Relaxed point defects in Sr2NbO3N (Cmcm)

Each is one defect in a periodic cell, named by the atoms that it adds and removes. Nearby atoms may have rearranged, and its site needn't be the most stable one. Unless it was free, the lattice is the bulk crystal's, which may come from another functional.

One Sr vacancy (N32Nb32O96Sr63, charge -2), relaxed in r2SCAN:
223
Lattice="0 11.5861 11.4474 0 -11.5861 11.4474 12.4947 0 11.4474" pbc="T T T"
O 0.034 -0.05 2.939
Nb 0.143 1.55 4.221
Sr 1.812 -1.371 4.287
O 2.065 1.209 4.569
N 0.054 2.898 5.733
O 2.001 -1.379 7.129
Sr 1.823 1.258 7.13
Nb 6.316 1.338 7.149
Nb 0.058 4.233 7.113
O 2.073 4.59 7.094
Sr 1.764 -4.404 7.151
Sr 4.455 -1.51 7.169
O 4.271 1.476 7.269
O 6.23 -2.902 8.585
O 0.039 0.004 8.607
N 6.43 -0.004 8.587
N 0.156 2.914 8.594
O 0.031 5.808 8.595
Sr 1.824 -7.013 9.988
O 2.001 -4.391 9.995
Sr 4.42 -4.111 10.034
O 8.329 -1.743 10.002
O 4.275 -1.477 10.013
Sr 1.792 -1.347 10.021
Nb 6.349 -1.338 10.014
Sr 4.474 1.5 10.016
Nb 0.083 1.576 9.999
Sr 8.098 1.679 10.019
O 4.182 4.086 10.009
Sr 1.798 4.559 10.017
O 1.991 7.266 10.026
Nb 0.145 -10.035 10.082
O 2.077 1.212 10.084
N 0.134 -8.628 11.403
N 6.126 -5.791 11.446
O 6.258 -2.893 11.448
N 6.419 0.001 11.447
O 6.262 2.899 11.448
O 0.024 5.813 11.445
N 6.123 5.791 11.449
O 0.011 -5.768 11.452
O 0 0.014 11.456
N 0.1 2.914 11.451
Sr 4.384 -7.554 12.878
Nb 0.152 -7.345 12.876
O 2.079 -6.871 12.904
Nb 6.159 -4.451 12.879
Sr 1.779 -4.365 12.882
O 8.228 -4.302 12.896
O 4.182 -4.043 12.855
Sr 8.091 -1.654 12.888
Sr 4.466 -1.494 12.873
O 1.999 -1.374 12.895
O 10.447 -1.112 12.864
Sr 1.827 1.262 12.879
Nb 6.349 1.343 12.877
Sr 10.786 1.418 12.873
O 4.282 1.475 12.858
O 8.333 1.736 12.903
Sr 4.439 4.134 12.87
Nb 0.049 4.249 12.873
Sr 8.072 4.29 12.883
O 2.066 4.58 12.907
Nb 6.171 7.131 12.879
Sr 1.784 7.224 12.882
O 4.199 7.516 12.853
O 1.977 9.894 12.911
Nb 0.004 10.082 12.876
N 6.103 -5.791 14.312
O 6.23 -2.893 14.31
N 12.271 -2.892 14.302
N 6.389 0.002 14.31
N 0.07 2.916 14.306
O 6.233 2.899 14.309
N 6.093 5.791 14.309
N 0.114 -8.627 14.356
Sr 4.432 -10.107 15.62
O 2.075 1.217 15.634
O 4.171 -7.542 15.669
Nb 6.153 -7.144 15.728
O 2 -4.389 15.731
Sr 8.024 -4.302 15.743
Nb 12.406 -4.215 15.712
Sr 4.42 -4.112 15.739
O 8.327 -1.74 15.705
Sr 1.792 -1.347 15.721
Nb 6.346 -1.336 15.745
Sr 10.687 -1.219 15.715
O 10.522 1.416 15.715
Sr 4.472 1.501 15.745
Nb 0.081 1.578 15.749
Sr 8.097 1.678 15.72
O 8.244 4.313 15.695
Sr 10.722 4.417 15.697
Nb 6.183 4.452 15.74
Sr 1.798 4.558 15.717
O 1.989 7.266 15.691
Sr 4.423 7.471 15.73
O 4.273 10.126 15.664
O 8.221 -7.273 15.787
Sr 1.823 -7.014 15.757
O 10.416 -4.626 15.808
O 4.272 -1.476 15.779
O 4.18 4.087 15.793
Sr 8.033 7.287 15.75
O 6.202 -8.695 17.177
N 6.065 -5.802 17.173
O 6.256 -2.9 17.172
N 12.372 -2.88 17.171
O 0.064 0.004 17.153
N 6.453 -0.003 17.171
O 12.434 0.018 17.212
N 0.176 2.913 17.163
O 6.307 2.902 17.166
O 0.057 5.808 17.167
N 6.134 5.794 17.168
O 12.486 5.809 17.178
O 6.224 8.69 17.172
O 10.498 -7.158 18.526
O 4.269 1.476 18.45
O 8.314 -9.861 18.566
Sr 4.43 -7.463 18.625
Sr 8.042 -7.305 18.581
Nb 6.147 -4.458 18.597
Sr 10.675 -4.547 18.579
Sr 1.765 -4.403 18.612
O 8.216 -4.319 18.609
O 4.164 -4.068 18.59
Sr 8.063 -1.664 18.634
Sr 4.453 -1.511 18.577
Nb 12.433 -1.536 18.575
Sr 1.823 1.257 18.626
Nb 6.312 1.338 18.608
Sr 10.724 1.389 18.58
Sr 4.427 4.122 18.562
Nb 0.06 4.231 18.636
Sr 8.039 4.281 18.632
Sr 10.674 7.039 18.608
Nb 6.145 7.126 18.61
O 8.214 7.263 18.631
O 4.162 7.519 18.565
Sr 8.065 9.917 18.585
O 2 -1.382 18.67
O 10.424 -1.208 18.674
O 8.31 1.719 18.685
O 10.495 4.43 18.653
O 2.073 4.589 18.704
O 6.282 -8.684 20.039
N 6.11 -5.791 20.037
O 12.463 -5.779 20.031
O 6.198 -2.895 20.034
N 12.399 -2.881 20.036
N 6.307 -0.001 20.034
N 0.041 2.897 20.026
O 6.172 2.89 20.029
N 6.035 5.783 20.034
N 12.343 8.708 20.037
O 2.066 1.204 21.173
Sr 8.033 -4.296 21.442
O 8.324 -1.734 21.359
Sr 10.692 -1.24 21.436
O 10.515 1.413 21.444
Sr 8.087 1.679 21.421
O 8.216 4.313 21.387
Sr 10.703 4.432 21.432
O 10.418 6.959 21.45
O 10.525 -10.17 21.525
O 8.247 -7.276 21.472
Sr 10.725 -7.17 21.513
Nb 6.185 -7.134 21.463
O 10.43 -4.575 21.479
Nb 12.424 -4.215 21.454
Sr 4.425 -4.114 21.49
Sr 1.813 -1.37 21.453
Nb 6.338 -1.34 21.475
Nb 6.148 4.441 21.477
Sr 8.024 7.281 21.452
Nb 12.409 7.371 21.483
Sr 10.688 10.368 21.502
O 4.272 -1.463 21.581
Sr 4.428 1.479 21.6
O 4.169 4.043 21.585
O 0.056 -0.051 22.823
O 6.292 -2.901 22.891
N 12.397 -2.879 22.895
N 6.529 -0.01 22.889
O 6.322 2.896 22.889
N 12.303 8.693 22.908
O 10.536 -7.176 24.314
Sr 10.694 -4.566 24.317
O 8.244 -4.334 24.349
Sr 8.077 -1.692 24.335
Sr 4.412 -1.454 24.328
Nb 12.421 -1.535 24.321
O 10.422 -1.2 24.301
Nb 6.415 1.327 24.327
O 4.427 1.432 24.32
Sr 10.741 1.389 24.316
Sr 8.048 4.292 24.331
O 10.498 4.464 24.303
Sr 10.672 7.055 24.314
O 8.391 1.792 24.352
O 12.481 -5.767 25.758
O 6.261 -2.9 25.76
N 12.369 -2.876 25.76
N 6.509 -0.012 25.764
O 12.472 0.013 25.75
O 6.3 2.896 25.767
O 12.486 5.812 25.761
O 10.43 -4.576 27.227
Nb 12.424 -4.214 27.19
Nb 6.341 -1.342 27.181
Sr 10.693 -1.241 27.224
O 10.516 1.409 27.244
Sr 8.089 1.682 27.219
Sr 10.705 4.434 27.226
O 8.327 -1.745 27.25
N 12.425 -2.881 28.62
N 6.341 -0.001 28.619
O 10.425 -1.208 29.941
Nb 12.431 -1.535 30.071
Sr 10.726 1.39 30.057
O 12.415 0.017 31.445
